Relaxed structures: P4/mbm Nb3Si2(100) on I41/a CaWO4(101)

4 cells of Nb3Si2(100) on 3 of CaWO4(101), with [010] along [11-1]; the film is strained by +4.5% and −1.1% in the plane and −0.9% along its normal. The learned potential PET-MAD placed the film on the substrate, for up to three pairs of terminations. DFT then relaxed up to 6 Å on each side of the interface, with the rest of the substrate held and the rest of the film rigid, and the same atoms of each slab alone.

The interface (24 Ca, 48 Nb, 96 O, 32 Si and 24 W atoms), relaxed in r2SCAN+rVV10:
224
Lattice="-2.6108 6.2051 0 -13.0542 -6.2051 0 0 0 46.08" pbc="T T F"
O -11.525 -0.638 7.069
O -6.303 -0.638 7.069
O -3.692 5.567 7.069
O -9.79 -2.88 7.499
Ca -12.992 1.134 7.489
Ca -7.77 1.134 7.489
Ca -2.549 1.134 7.489
O -7.179 3.325 7.499
O -1.957 3.325 7.499
O -12.318 -3.765 7.988
O -9.708 2.44 7.988
O -4.486 2.44 7.988
W -10.482 -1.44 8.258
W -5.26 -1.44 8.258
W -2.649 4.766 8.258
O -14.315 -0.343 8.596
O -9.094 -0.343 8.596
O -3.872 -0.343 8.596
O -11.675 0.955 9.321
O -6.453 0.955 9.321
O -1.232 0.955 9.321
W -13.03 -3.996 9.586
W -10.42 2.209 9.586
W -5.198 2.209 9.586
O -11.336 -1.834 9.806
O -6.115 -1.834 9.806
O -3.504 4.371 9.806
O -13.896 -2.603 10.308
O -8.674 -2.603 10.308
O -6.063 3.603 10.308
O -11.735 -4.568 10.683
Ca -13.057 -0.41 10.749
Ca -7.835 -0.41 10.749
Ca -2.614 -0.41 10.749
O -9.124 1.637 10.683
O -3.903 1.637 10.683
Ca -10.445 -2.925 11.909
Ca -7.834 3.281 11.909
Ca -2.612 3.281 11.909
O -11.699 1.261 11.986
O -6.477 1.261 11.986
O -1.256 1.261 11.986
O -14.847 -0.705 12.389
O -9.625 -0.705 12.389
O -4.404 -0.705 12.389
O -12.236 -1.484 12.751
O -7.014 -1.484 12.751
O -4.403 4.721 12.751
W -13.054 -5.493 13.121
W -10.443 0.712 13.121
W -5.222 0.712 13.121
O -11.795 -4.261 13.452
O -9.184 1.944 13.452
O -3.962 1.944 13.452
O -14.314 -3.072 13.974
O -9.092 -3.072 13.974
O -6.481 3.133 13.974
W -13.054 -1.841 14.305
W -7.832 -1.841 14.305
W -5.222 4.364 14.305
O -11.262 0.355 14.675
O -6.04 0.355 14.675
O -0.818 0.355 14.675
O -13.872 -0.424 15.036
O -8.651 -0.424 15.036
O -3.429 -0.424 15.036
Ca -10.443 -4.394 15.489
O -11.795 -2.384 15.459
O -6.573 -2.384 15.459
Ca -7.832 1.811 15.489
Ca -2.611 1.811 15.489
O -3.962 3.821 15.459
O -14.314 -2.753 16.704
O -9.092 -2.753 16.704
Ca -10.443 -0.742 16.674
Ca -5.222 -0.742 16.674
O -6.481 3.452 16.704
Ca -2.611 5.463 16.674
O -12.236 -4.713 17.127
O -9.625 1.492 17.127
O -4.404 1.492 17.127
O -12.236 0.713 17.488
O -7.014 0.713 17.488
O -1.793 0.713 17.488
W -13.054 -3.296 17.858
W -7.832 -3.296 17.858
W -5.222 2.909 17.858
O -11.795 -2.064 18.189
O -6.573 -2.064 18.189
O -3.962 4.141 18.189
O -14.314 -0.875 18.711
O -9.092 -0.875 18.711
O -3.87 -0.875 18.711
W -13.054 0.356 19.042
W -7.832 0.356 19.042
W -2.611 0.356 19.042
O -13.872 -3.653 19.412
O -8.651 -3.653 19.412
O -6.04 2.552 19.412
O -11.262 -4.432 19.773
O -8.651 1.773 19.773
O -3.429 1.773 19.773
O -1.331 -0.196 20.139
Ca -10.406 -2.213 20.212
Ca -5.189 -2.159 20.248
O -11.82 -0.212 20.216
O -6.594 -0.195 20.203
Ca -2.65 3.97 20.28
Ca -13.088 -4.812 21.357
O -14.329 -0.654 21.416
Ca -10.394 1.504 21.429
Ca -5.267 1.488 21.41
O -9.124 -0.55 21.516
O -3.916 -0.548 21.502
O -12.079 -2.591 21.859
O -4.419 3.669 21.896
O -6.853 -2.426 22.008
O -9.481 -3.274 22.214
O -1.79 2.69 22.252
W -12.939 -1.126 22.455
O -6.887 3.194 22.463
W -2.739 -1.203 22.69
W -7.848 -1.054 22.661
O -1.434 0.01 22.816
O -11.741 0.157 22.845
O -6.765 0.336 22.928
O -11.815 -4.902 23.358
O -4.157 1.34 23.426
O -9.206 1.611 23.6
W -10.485 -3.728 23.651
W -2.68 2.285 23.763
W -8.01 2.923 23.877
O -13.635 -1.547 23.998
O -8.624 -1.369 24.237
O -3.308 -1.127 24.435
O -3.266 3.772 24.466
Ca -15.482 -0.384 24.573
O -11.07 -2.359 24.651
O -6.162 -1.831 24.659
Ca -10.438 0.039 24.846
O -9.439 -4.457 24.922
Ca -5.683 0.503 25.024
O -1.671 1.376 25.012
O -6.964 2.431 25.205
Nb -2.975 -0.097 26.42
Nb -7.438 -1.969 26.499
Nb -10.002 -3.132 26.573
Nb -0.622 1.46 26.818
Si -14.284 -2.312 27.334
Si -7.961 0.481 27.256
Si -4.421 2.093 27.26
Si -11.166 -0.938 27.43
Nb -6.871 3.092 27.714
Nb -13.484 0.171 27.912
Nb -10.241 1.651 27.947
Nb -3.623 4.847 27.926
Nb -5.665 0.106 28.676
Nb -12.2 -2.95 28.822
Nb -8.951 -1.454 28.797
Nb -2.348 1.736 28.805
Si -6.467 -2.468 28.935
Si -3.298 -0.957 28.937
Si -9.819 -4.006 29.072
Si -13.008 -5.551 29.151
Nb -8.108 1.435 29.825
Nb -4.921 2.952 29.815
Nb -14.653 -1.66 29.918
Nb -11.437 -0.118 29.922
Si -7.157 -0.88 30.694
Si -3.936 0.647 30.694
Si -13.696 -3.954 30.783
Si -10.444 -2.423 30.768
Nb -4.76 -1.952 31.014
Nb -11.297 -5.015 31.105
Nb -8.021 -3.47 31.063
Nb -1.52 -0.371 31.076
Nb -12.595 -1.956 32.078
Nb -9.331 -0.404 32.078
Nb -6.068 1.147 32.078
Nb -2.804 2.698 32.078
Si -15 -0.867 32.378
Si -11.737 0.684 32.378
Si -8.473 2.236 32.378
Si -5.209 3.787 32.378
Nb -13.38 -4.77 33.224
Nb -10.116 -3.219 33.224
Nb -6.852 -1.668 33.224
Nb -3.589 -0.117 33.224
Si -14.367 -2.469 34.071
Si -11.104 -0.918 34.071
Si -7.84 0.634 34.071
Si -4.577 2.185 34.071
Nb -13.514 0.183 34.355
Nb -10.251 1.734 34.355
Nb -6.987 3.285 34.355
Nb -3.723 4.837 34.355
Nb -12.197 -2.946 35.364
Nb -8.933 -1.395 35.364
Nb -5.67 0.156 35.364
Nb -2.406 1.707 35.364
Si -13.06 -5.548 35.73
Si -9.796 -3.997 35.73
Si -6.533 -2.445 35.73
Si -3.269 -0.894 35.73
Nb -14.682 -1.668 36.521
Nb -11.418 -0.117 36.521
Nb -8.155 1.434 36.521
Nb -4.891 2.986 36.521
Si -13.682 -3.993 37.487
Si -10.418 -2.442 37.487
Si -7.155 -0.89 37.487
Si -3.891 0.661 37.487
Nb -11.279 -5.08 37.642
Nb -8.016 -3.529 37.642
Nb -4.752 -1.978 37.642
Nb -1.489 -0.427 37.642
Nb -12.681 -1.753 38.509
Nb -9.417 -0.202 38.509
Nb -6.154 1.35 38.509
Nb -2.89 2.901 38.509
Si -15.025 -0.882 39.052
Si -11.762 0.669 39.052
Si -8.498 2.22 39.052
Si -5.235 3.772 39.052

The strained slab of P4/mbm Nb3Si2(100) alone (48 Nb and 32 Si atoms), relaxed in r2SCAN+rVV10:
80
Lattice="-2.6108 6.2051 0 -13.0542 -6.2051 0 0 0 25.6" pbc="T T F"
Nb -13.337 -4.878 6.626
Nb -10.078 -3.329 6.626
Nb -6.808 -1.774 6.626
Nb -3.551 -0.227 6.626
Si -14.341 -2.524 7.101
Si -11.076 -0.972 7.101
Si -7.814 0.579 7.1
Si -4.548 2.13 7.101
Nb -13.442 0.047 7.798
Nb -10.179 1.598 7.797
Nb -6.915 3.149 7.798
Nb -3.652 4.701 7.797
Nb -12.134 -3.096 8.516
Nb -8.87 -1.544 8.516
Nb -5.607 0.006 8.516
Nb -2.343 1.558 8.516
Si -13.007 -5.672 8.991
Si -9.743 -4.121 8.991
Si -6.479 -2.57 8.991
Si -3.216 -1.018 8.991
Nb -14.646 -1.755 9.738
Nb -11.383 -0.204 9.738
Nb -8.119 1.347 9.738
Nb -4.855 2.898 9.738
Si -13.682 -4.032 10.601
Si -10.419 -2.48 10.601
Si -7.155 -0.929 10.601
Si -3.892 0.622 10.601
Nb -11.278 -5.086 10.956
Nb -8.014 -3.534 10.956
Nb -4.751 -1.983 10.956
Nb -1.487 -0.432 10.956
Nb -12.577 -2.016 11.948
Nb -9.313 -0.465 11.948
Nb -6.05 1.086 11.948
Nb -2.786 2.637 11.948
Si -14.982 -0.928 12.248
Si -11.719 0.624 12.248
Si -8.455 2.175 12.248
Si -5.191 3.726 12.248
Nb -13.361 -4.831 13.094
Nb -10.098 -3.28 13.094
Nb -6.834 -1.729 13.094
Nb -3.571 -0.178 13.094
Si -14.349 -2.53 13.941
Si -11.086 -0.979 13.941
Si -7.822 0.573 13.941
Si -4.559 2.124 13.941
Nb -13.496 0.122 14.225
Nb -10.232 1.673 14.225
Nb -6.969 3.224 14.225
Nb -3.705 4.776 14.225
Nb -12.179 -3.007 15.234
Nb -8.915 -1.456 15.234
Nb -5.652 0.095 15.234
Nb -2.388 1.647 15.234
Si -13.042 -5.609 15.599
Si -9.778 -4.058 15.599
Si -6.515 -2.506 15.599
Si -3.251 -0.955 15.599
Nb -14.664 -1.729 16.391
Nb -11.4 -0.178 16.391
Nb -8.137 1.373 16.391
Nb -4.873 2.925 16.391
Si -13.664 -4.054 17.357
Si -10.4 -2.503 17.357
Si -7.137 -0.951 17.357
Si -3.873 0.6 17.357
Nb -11.261 -5.141 17.512
Nb -7.998 -3.59 17.512
Nb -4.734 -2.039 17.512
Nb -1.471 -0.487 17.512
Nb -12.663 -1.814 18.379
Nb -9.399 -0.263 18.379
Nb -6.136 1.289 18.379
Nb -2.872 2.84 18.379
Si -15.007 -0.943 18.922
Si -11.744 0.608 18.922
Si -8.48 2.16 18.922
Si -5.217 3.711 18.922

The interface (24 Ca, 48 Nb, 96 O, 32 Si and 24 W atoms), relaxed in r2SCAN+rVV10:
224
Lattice="-2.6108 6.2051 0 -13.0542 -6.2051 0 0 0 46.08" pbc="T T F"
O -11.525 -0.638 7.065
O -6.303 -0.638 7.065
O -3.692 5.567 7.065
O -9.79 -2.88 7.495
Ca -12.992 1.134 7.485
Ca -7.77 1.134 7.485
Ca -2.549 1.134 7.485
O -7.179 3.325 7.495
O -1.957 3.325 7.495
O -12.318 -3.765 7.984
O -9.708 2.44 7.984
O -4.486 2.44 7.984
W -10.482 -1.44 8.254
W -5.26 -1.44 8.254
W -2.649 4.766 8.254
O -14.315 -0.343 8.593
O -9.094 -0.343 8.593
O -3.872 -0.343 8.593
O -11.675 0.955 9.317
O -6.453 0.955 9.317
O -1.232 0.955 9.317
W -13.03 -3.996 9.582
W -10.42 2.209 9.582
W -5.198 2.209 9.582
O -11.336 -1.834 9.802
O -6.115 -1.834 9.802
O -3.504 4.371 9.802
O -13.896 -2.603 10.304
O -8.674 -2.603 10.304
O -6.063 3.603 10.304
O -11.735 -4.568 10.679
Ca -13.057 -0.41 10.746
Ca -7.835 -0.41 10.746
Ca -2.614 -0.41 10.746
O -9.124 1.637 10.679
O -3.903 1.637 10.679
Ca -10.445 -2.925 11.905
Ca -7.834 3.281 11.905
Ca -2.612 3.281 11.905
O -11.699 1.261 11.982
O -6.477 1.261 11.982
O -1.256 1.261 11.982
O -14.847 -0.705 12.386
O -9.625 -0.705 12.386
O -4.404 -0.705 12.386
O -12.236 -1.484 12.747
O -7.014 -1.484 12.747
O -4.403 4.721 12.747
W -13.054 -5.493 13.117
W -10.443 0.712 13.117
W -5.222 0.712 13.117
O -11.795 -4.261 13.448
O -9.184 1.944 13.448
O -3.962 1.944 13.448
O -14.314 -3.072 13.97
O -9.092 -3.072 13.97
O -6.481 3.133 13.97
W -13.054 -1.841 14.301
W -7.832 -1.841 14.301
W -5.222 4.364 14.301
O -11.262 0.355 14.671
O -6.04 0.355 14.671
O -0.818 0.355 14.671
O -13.872 -0.424 15.032
O -8.651 -0.424 15.032
O -3.429 -0.424 15.032
Ca -10.443 -4.394 15.485
O -11.795 -2.384 15.455
O -6.573 -2.384 15.455
Ca -7.832 1.811 15.485
Ca -2.611 1.811 15.485
O -3.962 3.821 15.455
O -14.314 -2.753 16.7
O -9.092 -2.753 16.7
Ca -10.443 -0.742 16.67
Ca -5.222 -0.742 16.67
O -6.481 3.452 16.7
Ca -2.611 5.463 16.67
O -12.236 -4.713 17.123
O -9.625 1.492 17.123
O -4.404 1.492 17.123
O -12.236 0.713 17.484
O -7.014 0.713 17.484
O -1.793 0.713 17.484
W -13.054 -3.296 17.854
W -7.832 -3.296 17.854
W -5.222 2.909 17.854
O -11.795 -2.064 18.185
O -6.573 -2.064 18.185
O -3.962 4.141 18.185
O -14.314 -0.875 18.707
O -9.092 -0.875 18.707
O -3.87 -0.875 18.707
W -13.054 0.356 19.038
W -7.832 0.356 19.038
W -2.611 0.356 19.038
O -13.872 -3.653 19.408
O -8.651 -3.653 19.408
O -6.04 2.552 19.408
O -11.262 -4.432 19.769
O -8.651 1.773 19.769
O -3.429 1.773 19.769
Ca -5.201 -2.204 20.192
O -11.799 -0.212 20.162
O -6.568 -0.181 20.184
O -1.372 -0.194 20.209
Ca -2.599 4.022 20.233
Ca -10.47 -2.231 20.265
Ca -10.479 1.426 21.336
O -9.117 -0.597 21.398
O -3.864 -0.543 21.439
Ca -5.216 1.475 21.388
Ca -13.04 -4.73 21.48
O -14.383 -0.547 21.484
O -7.012 -2.543 21.661
O -12.224 -2.576 21.991
O -4.264 3.698 22.058
O -9.652 -3.478 22.242
O -6.916 2.922 22.186
O -1.725 3.066 22.333
W -7.795 -1.15 22.472
W -2.603 -1.062 22.61
W -13.187 -1.202 22.655
O -11.89 0.008 22.846
O -6.68 0.224 22.843
O -1.36 0.18 22.98
O -9.191 1.411 23.351
O -3.95 1.418 23.502
O -11.711 -4.853 23.723
W -7.898 2.609 23.666
W -2.728 2.694 23.807
W -10.31 -3.752 23.893
O -8.688 -1.599 23.924
O -3.423 -1.371 24.125
O -6.105 -2.118 24.168
O -13.89 -1.375 24.284
Ca -10.37 -0.138 24.526
Ca -5.344 -0.063 24.664
O -11.021 -2.374 24.905
O -3.391 3.953 24.915
Ca -0.102 0.037 25.017
O -11.737 1.723 24.955
O -1.5 2.047 25.009
O -6.932 2.052 25.059
Si -11.107 -2.082 26.738
Si -1.327 2.549 26.772
Si -7.959 -0.503 26.872
Si -4.537 1.162 27.02
Nb -6.965 1.937 27.259
Nb -3.658 3.58 27.304
Nb -13.455 -1.214 27.389
Nb -10.27 0.381 27.515
Nb -12.281 -4.038 28.273
Nb -9.035 -2.524 28.323
Nb -5.786 -0.917 28.284
Nb -2.447 0.632 28.329
Si -5.962 4.204 28.33
Si -2.667 5.772 28.319
Si -12.542 1.074 28.4
Si -9.205 2.666 28.355
Nb -11.486 -1.255 29.395
Nb -8.219 0.322 29.396
Nb -4.963 1.9 29.417
Nb -1.69 3.432 29.368
Si -10.503 -3.583 30.191
Si -7.238 -2.026 30.179
Si -3.969 -0.467 30.169
Si -0.691 1.081 30.178
Nb -13.975 0.028 30.542
Nb -7.441 3.149 30.519
Nb -4.176 4.696 30.53
Nb -10.714 1.596 30.561
Nb -12.656 -3.092 31.549
Nb -6.128 0.021 31.535
Nb -9.392 -1.54 31.561
Nb -2.856 1.573 31.551
Si -2.015 4.208 31.847
Si -11.806 -0.444 31.853
Si -8.538 1.115 31.852
Si -5.275 2.67 31.855
Nb -10.172 -4.343 32.695
Nb -6.908 -2.791 32.695
Nb -3.645 -1.24 32.695
Nb -0.381 0.311 32.695
Si -11.16 -2.041 33.543
Si -7.896 -0.49 33.543
Si -4.633 1.062 33.543
Si -1.369 2.613 33.543
Nb -13.565 -0.953 33.842
Nb -10.301 0.598 33.842
Nb -7.037 2.149 33.842
Nb -3.774 3.7 33.842
Nb -12.25 -4.086 34.828
Nb -8.987 -2.535 34.828
Nb -5.723 -0.983 34.828
Nb -2.46 0.568 34.828
Si -12.458 1.055 35.176
Si -9.194 2.607 35.176
Si -5.931 4.158 35.176
Si -2.667 5.709 35.176
Nb -11.488 -1.224 36.036
Nb -8.224 0.327 36.036
Nb -4.961 1.878 36.036
Nb -1.697 3.429 36.036
Si -10.508 -3.522 36.774
Si -7.245 -1.971 36.774
Si -3.981 -0.42 36.774
Si -0.718 1.131 36.774
Nb -13.983 0.056 37.247
Nb -10.719 1.607 37.247
Nb -7.456 3.159 37.247
Nb -4.192 4.71 37.247
Nb -12.671 -3.064 38.021
Nb -9.407 -1.513 38.021
Nb -6.144 0.039 38.021
Nb -2.88 1.59 38.021
Si -11.791 -0.504 38.658
Si -8.527 1.047 38.658
Si -5.264 2.599 38.658
Si -2 4.15 38.658
Nb -10.162 -4.308 39.108
Nb -6.899 -2.757 39.108
Nb -3.635 -1.206 39.108
Nb -0.372 0.346 39.108

The strained slab of P4/mbm Nb3Si2(100) alone (48 Nb and 32 Si atoms), relaxed in r2SCAN+rVV10:
80
Lattice="-2.6108 6.2051 0 -13.0542 -6.2051 0 0 0 25.6" pbc="T T F"
Si -11.195 -2.017 6.654
Si -7.932 -0.466 6.654
Si -4.668 1.086 6.654
Si -1.405 2.637 6.654
Nb -13.526 -1.163 7.221
Nb -10.263 0.389 7.221
Nb -6.999 1.94 7.221
Nb -3.736 3.491 7.221
Nb -12.33 -4.045 8.091
Nb -9.066 -2.494 8.091
Nb -5.803 -0.943 8.091
Nb -2.539 0.609 8.091
Si -12.538 1.103 8.166
Si -9.274 2.655 8.166
Si -6.011 4.206 8.166
Si -2.747 5.757 8.166
Nb -11.525 -1.231 9.196
Nb -8.261 0.32 9.196
Nb -4.998 1.872 9.196
Nb -1.734 3.423 9.196
Si -10.54 -3.573 9.981
Si -7.277 -2.022 9.981
Si -4.013 -0.47 9.981
Si -0.75 1.081 9.981
Nb -14.018 0.048 10.353
Nb -10.755 1.599 10.353
Nb -7.491 3.151 10.353
Nb -4.227 4.702 10.353
Nb -12.693 -3.085 11.36
Nb -9.429 -1.534 11.36
Nb -6.165 0.017 11.36
Nb -2.902 1.569 11.36
Si -11.845 -0.437 11.656
Si -8.582 1.114 11.656
Si -5.318 2.665 11.656
Si -2.054 4.216 11.656
Nb -10.214 -4.339 12.502
Nb -6.951 -2.787 12.502
Nb -3.687 -1.236 12.502
Nb -0.424 0.315 12.502
Si -11.202 -2.037 13.349
Si -7.939 -0.486 13.349
Si -4.675 1.066 13.349
Si -1.411 2.617 13.349
Nb -13.607 -0.949 13.648
Nb -10.344 0.602 13.648
Nb -7.08 2.153 13.648
Nb -3.816 3.704 13.648
Nb -12.293 -4.082 14.635
Nb -9.029 -2.531 14.635
Nb -5.766 -0.98 14.635
Nb -2.502 0.572 14.635
Si -12.5 1.059 14.982
Si -9.237 2.61 14.982
Si -5.973 4.162 14.982
Si -2.71 5.713 14.982
Nb -11.53 -1.221 15.843
Nb -8.267 0.331 15.843
Nb -5.003 1.882 15.843
Nb -1.74 3.433 15.843
Si -10.551 -3.519 16.581
Si -7.287 -1.967 16.581
Si -4.024 -0.416 16.581
Si -0.76 1.135 16.581
Nb -14.025 0.06 17.053
Nb -10.762 1.611 17.053
Nb -7.498 3.163 17.053
Nb -4.235 4.714 17.053
Nb -12.714 -3.06 17.828
Nb -9.45 -1.509 17.828
Nb -6.186 0.043 17.828
Nb -2.923 1.594 17.828
Si -11.833 -0.5 18.465
Si -8.57 1.051 18.465
Si -5.306 2.602 18.465
Si -2.043 4.154 18.465
Nb -10.205 -4.304 18.915
Nb -6.941 -2.753 18.915
Nb -3.678 -1.202 18.915
Nb -0.414 0.349 18.915

The interface (24 Ca, 48 Nb, 96 O, 32 Si and 24 W atoms), relaxed in r2SCAN+rVV10:
224
Lattice="-2.6108 6.2051 0 -13.0542 -6.2051 0 0 0 44.8" pbc="T T F"
O -11.525 -0.638 6.516
O -6.303 -0.638 6.516
O -3.692 5.567 6.516
O -9.79 -2.88 6.945
Ca -12.992 1.134 6.936
Ca -7.77 1.134 6.936
Ca -2.549 1.134 6.936
O -7.179 3.325 6.945
O -1.957 3.325 6.945
O -12.318 -3.765 7.435
O -9.708 2.44 7.435
O -4.486 2.44 7.435
W -10.482 -1.44 7.704
W -5.26 -1.44 7.704
W -2.649 4.766 7.704
O -14.315 -0.343 8.043
O -9.094 -0.343 8.043
O -3.872 -0.343 8.043
O -11.675 0.955 8.767
O -6.453 0.955 8.767
O -1.232 0.955 8.767
W -13.03 -3.996 9.033
W -10.42 2.209 9.033
W -5.198 2.209 9.033
O -11.336 -1.834 9.253
O -6.115 -1.834 9.253
O -3.504 4.371 9.253
O -13.896 -2.603 9.755
O -8.674 -2.603 9.755
O -6.063 3.603 9.755
O -11.735 -4.568 10.13
O -9.124 1.637 10.13
O -3.903 1.637 10.13
Ca -13.057 -0.41 10.196
Ca -7.835 -0.41 10.196
Ca -2.614 -0.41 10.196
Ca -10.445 -2.925 11.356
O -11.699 1.261 11.432
O -6.477 1.261 11.432
O -1.256 1.261 11.432
Ca -7.834 3.281 11.356
Ca -2.612 3.281 11.356
O -14.847 -0.705 11.836
O -9.625 -0.705 11.836
O -4.404 -0.705 11.836
O -12.236 -1.484 12.197
O -7.014 -1.484 12.197
O -4.403 4.721 12.197
W -13.054 -5.493 12.567
W -10.443 0.712 12.567
W -5.222 0.712 12.567
O -11.795 -4.261 12.898
O -9.184 1.944 12.898
O -3.962 1.944 12.898
O -14.314 -3.072 13.421
O -9.092 -3.072 13.421
O -6.481 3.133 13.421
W -13.054 -1.841 13.752
W -7.832 -1.841 13.752
W -5.222 4.364 13.752
O -11.262 0.355 14.121
O -6.04 0.355 14.121
O -0.818 0.355 14.121
O -13.872 -0.424 14.483
O -8.651 -0.424 14.483
O -3.429 -0.424 14.483
Ca -10.443 -4.394 14.936
O -11.795 -2.384 14.905
O -6.573 -2.384 14.905
Ca -7.832 1.811 14.936
Ca -2.611 1.811 14.936
O -3.962 3.821 14.905
Ca -10.443 -0.742 16.12
Ca -5.222 -0.742 16.12
Ca -2.611 5.463 16.12
O -14.314 -2.753 16.151
O -9.092 -2.753 16.151
O -6.481 3.452 16.151
O -12.236 -4.713 16.573
O -9.625 1.492 16.573
O -4.404 1.492 16.573
O -12.236 0.713 16.934
O -7.014 0.713 16.934
O -1.793 0.713 16.934
W -13.054 -3.296 17.304
W -7.832 -3.296 17.304
W -5.222 2.909 17.304
O -11.795 -2.064 17.635
O -6.573 -2.064 17.635
O -3.962 4.141 17.635
O -14.314 -0.875 18.158
O -9.092 -0.875 18.158
O -3.87 -0.875 18.158
W -13.054 0.356 18.488
W -7.832 0.356 18.488
W -2.611 0.356 18.488
O -13.872 -3.653 18.858
O -8.651 -3.653 18.858
O -6.04 2.552 18.858
O -11.262 -4.432 19.22
O -8.651 1.773 19.22
O -3.429 1.773 19.22
Ca -10.427 -2.208 19.626
O -6.575 -0.199 19.628
O -1.357 -0.196 19.625
Ca -5.205 -2.185 19.704
O -11.823 -0.195 19.659
Ca -2.619 3.981 19.741
Ca -13.041 -4.783 20.807
O -9.133 -0.552 20.821
Ca -10.441 1.461 20.838
Ca -5.2 1.511 20.895
O -14.351 -0.623 20.964
O -3.936 -0.548 21.008
O -12.193 -2.552 21.135
O -6.929 -2.518 21.421
O -4.424 3.706 21.363
O -9.559 -3.318 21.604
O -1.692 2.684 21.802
O -6.969 3.074 21.809
W -12.953 -1.158 21.968
W -7.854 -1.066 21.972
W -2.701 -1.159 22.157
O -11.849 0.22 22.343
O -6.609 0.184 22.256
O -1.423 0.094 22.377
O -11.786 -4.793 22.9
O -9.247 1.428 22.923
W -10.446 -3.624 23.131
O -3.833 1.269 23.053
W -7.977 2.647 23.259
W -2.392 2.274 23.404
O -13.717 -1.605 23.482
O -8.618 -1.326 23.524
O -11.188 -2.116 23.628
O -3.323 -1.35 23.832
Ca -15.506 -0.326 23.945
O -3.182 3.737 23.937
Ca -5.391 0.087 24.215
O -5.996 -2.206 24.318
Ca -10.521 -0.039 24.29
O -6.854 1.844 24.317
O -9.304 -4.132 24.436
O -1.341 1.622 24.811
Nb -9.446 -3.758 26.515
Nb -6.158 -2.225 26.518
Nb -2.981 -0.755 26.517
Nb -12.854 -5.139 26.643
Si -13.08 -0.24 26.562
Si -3.022 4.523 26.649
Si -9.49 1.321 26.69
Si -6.286 2.818 26.693
Nb -11.889 -2.498 27.436
Nb -8.623 -1.068 27.439
Nb -2.226 2.107 27.376
Nb -5.354 0.447 27.473
Si -10.924 -4.837 28.322
Si -7.663 -3.323 28.343
Si -1.199 -0.193 28.337
Si -4.4 -1.807 28.376
Nb -14.419 -1.223 28.733
Nb -11.147 0.288 28.678
Nb -7.863 1.858 28.737
Nb -4.589 3.417 28.711
Nb -13.087 -4.405 29.672
Nb -9.822 -2.851 29.694
Nb -6.562 -1.307 29.693
Nb -3.313 0.242 29.697
Si -12.222 -1.791 29.943
Si -8.961 -0.248 29.936
Si -2.417 2.855 29.929
Si -5.683 1.314 29.954
Nb -13.208 0.532 30.811
Nb -9.952 2.064 30.82
Nb -6.665 3.626 30.844
Nb -3.409 5.184 30.814
Si -11.586 -3.376 31.669
Si -8.323 -1.824 31.669
Si -5.059 -0.273 31.669
Si -1.796 1.278 31.669
Nb -13.991 -2.287 31.969
Nb -10.727 -0.736 31.969
Nb -7.463 0.816 31.969
Nb -4.2 2.367 31.969
Nb -12.687 -5.391 33.007
Nb -9.423 -3.84 33.007
Nb -6.16 -2.288 33.007
Nb -2.896 -0.737 33.007
Si -12.892 -0.274 33.307
Si -9.629 1.277 33.307
Si -6.365 2.828 33.307
Si -3.102 4.38 33.307
Nb -11.901 -2.583 34.139
Nb -8.638 -1.031 34.139
Nb -5.374 0.52 34.139
Nb -2.111 2.071 34.139
Si -10.909 -4.904 35.007
Si -7.646 -3.353 35.007
Si -4.382 -1.802 35.007
Si -1.119 -0.25 35.007
Nb -14.393 -1.314 35.267
Nb -11.13 0.237 35.267
Nb -7.866 1.788 35.267
Nb -4.603 3.339 35.267
Nb -13.091 -4.371 36.27
Nb -9.827 -2.82 36.27
Nb -6.564 -1.268 36.27
Nb -3.3 0.283 36.27
Si -12.242 -1.767 36.589
Si -8.979 -0.216 36.589
Si -5.715 1.335 36.589
Si -2.452 2.887 36.589
Nb -13.236 0.535 37.497
Nb -9.972 2.086 37.497
Nb -6.708 3.638 37.497
Nb -3.445 5.189 37.497
Si -11.566 -3.275 38.333
Si -8.302 -1.724 38.333
Si -5.039 -0.172 38.333
Si -1.775 1.379 38.333
Nb -14.045 -2.201 38.361
Nb -10.781 -0.65 38.361
Nb -7.518 0.901 38.361
Nb -4.254 2.452 38.361
